Relaxed crystal structures

La3Pd4Al4 (Immm), relaxed in r2SCAN:
{"group": "Immm", "cell": {"a": 4.27, "b": 7.388, "c": 14.422}, "sites": [["La", "2a", 0, 0, 0], ["La", "4j", 0.5, 0, 0.3814], ["Pd", "4h", 0, 0.2154, 0.5], ["Pd", "4i", 0, 0, 0.2183], ["Al", "8l", 0, 0.3073, 0.3185]]}

Li4La3Au4 (Immm), relaxed in r2SCAN:
{"group": "Immm", "cell": {"a": 4.213, "b": 7.987, "c": 14.641}, "sites": [["Li", "8l", 0, 0.3089, 0.3223], ["La", "2a", 0, 0, 0], ["La", "4j", 0.5, 0, 0.3758], ["Au", "4h", 0, 0.1949, 0.5], ["Au", "4i", 0, 0, 0.2185]]}

Dy3Cu4Sn4 (Immm), relaxed in r2SCAN:
{"group": "Immm", "cell": {"a": 4.441, "b": 6.912, "c": 14.623}, "sites": [["Dy", "2a", 0, 0, 0], ["Dy", "4j", 0.5, 0, 0.3682], ["Cu", "8l", 0, 0.3132, 0.3295], ["Sn", "4h", 0, 0.2026, 0.5], ["Sn", "4i", 0, 0, 0.2164]]}

Er3Au4Al4 (Immm), relaxed in r2SCAN:
{"group": "Immm", "cell": {"a": 4.196, "b": 7.17, "c": 14.334}, "sites": [["Er", "2a", 0, 0, 0], ["Er", "4j", 0.5, 0, 0.3805], ["Au", "4h", 0, 0.2037, 0.5], ["Au", "4i", 0, 0, 0.2201], ["Al", "8l", 0, 0.3065, 0.3255]]}

La3Au4Al4 (Immm), relaxed in r2SCAN:
{"group": "Immm", "cell": {"a": 4.398, "b": 7.291, "c": 14.953}, "sites": [["La", "2a", 0, 0, 0], ["La", "4j", 0.5, 0, 0.379], ["Au", "4h", 0, 0.2063, 0.5], ["Au", "4i", 0, 0, 0.218], ["Al", "8l", 0, 0.3091, 0.3241]]}

Er3Pd4Al4 (Immm), relaxed in r2SCAN:
{"group": "Immm", "cell": {"a": 4.134, "b": 7.128, "c": 13.923}, "sites": [["Er", "2a", 0, 0, 0], ["Er", "4j", 0.5, 0, 0.3793], ["Pd", "4h", 0, 0.2008, 0.5], ["Pd", "4i", 0, 0, 0.2143], ["Al", "8l", 0, 0.3021, 0.3216]]}

Dy3Ni4Sn4 (Immm), relaxed in r2SCAN:
{"group": "Immm", "cell": {"a": 4.331, "b": 6.991, "c": 14.165}, "sites": [["Dy", "2a", 0, 0, 0], ["Dy", "4j", 0.5, 0, 0.3674], ["Ni", "8l", 0, 0.3058, 0.32], ["Sn", "4h", 0, 0.2031, 0.5], ["Sn", "4i", 0, 0, 0.215]]}

Dy3Ag4Sn4 (Immm), relaxed in r2SCAN:
{"group": "Immm", "cell": {"a": 4.55, "b": 7.326, "c": 15.206}, "sites": [["Dy", "2a", 0, 0, 0], ["Dy", "4j", 0.5, 0, 0.3713], ["Ag", "8l", 0, 0.3019, 0.3284], ["Sn", "4h", 0, 0.1955, 0.5], ["Sn", "4i", 0, 0, 0.2144]]}
